Relaxed structures from a DFT study of the gas-phase reaction MoOCl4 + Si(OH)2(OSiH3)2 → MoO(OSi(OH)(OSiH3)2)Cl3 + HCl; second reactant: a molecular model of a geminal silanol, surface modeled: silica

They can include metastable forms and fragments. Learned potentials proposed many of the starting structures.

A free molecule (3 Cl, 7 H, 1 Mo, 5 O and 3 Si atoms, singlet), relaxed in ωB97X-D3(BJ):
19
pbc="F F F"
Mo -0.043 0.91 -2.178
Cl -2.14 1.908 -1.943
Cl -1.169 -0.814 -3.181
Cl 1.701 -0.57 -1.879
O 0.541 1.795 -3.418
O 0.47 1.811 -0.649
Si -0.157 1.073 0.707
O -1.23 2.016 1.453
H -1.922 2.396 0.898
O 0.983 0.649 1.741
Si 2.222 -0.442 1.862
H 2.574 -0.544 3.296
H 3.38 0.033 1.073
H 1.755 -1.756 1.355
O -0.82 -0.212 -0.062
Si -1.414 -1.75 0.172
H -0.536 -2.705 -0.532
H -1.399 -2.003 1.634
H -2.796 -1.796 -0.349

The reactants' complex (4 Cl, 8 H, 1 Mo, 5 O and 3 Si atoms, singlet), relaxed in ωB97X-D3(BJ):
21
pbc="F F F"
Mo -2.139 -1.311 1.02
Cl -2.198 0.47 2.45
Cl -1.45 -2.617 2.786
Cl -1.384 -2.941 -0.39
Cl -2.031 0.173 -0.723
O -3.727 -1.672 1
O 0.209 -0.81 1.1
H 0.627 -1.379 1.759
Si 1.273 -0.068 0.054
O 2.713 -0.381 0.752
H 3.494 -0.427 0.195
O 1.208 -0.707 -1.417
Si 0.526 -0.519 -2.907
H 1.582 -0.818 -3.905
H 0.058 0.877 -3.082
H -0.597 -1.468 -3.068
O 0.921 1.498 -0.01
Si 0.347 2.745 0.902
H 1.131 3.952 0.547
H 0.523 2.438 2.343
H -1.084 2.966 0.594
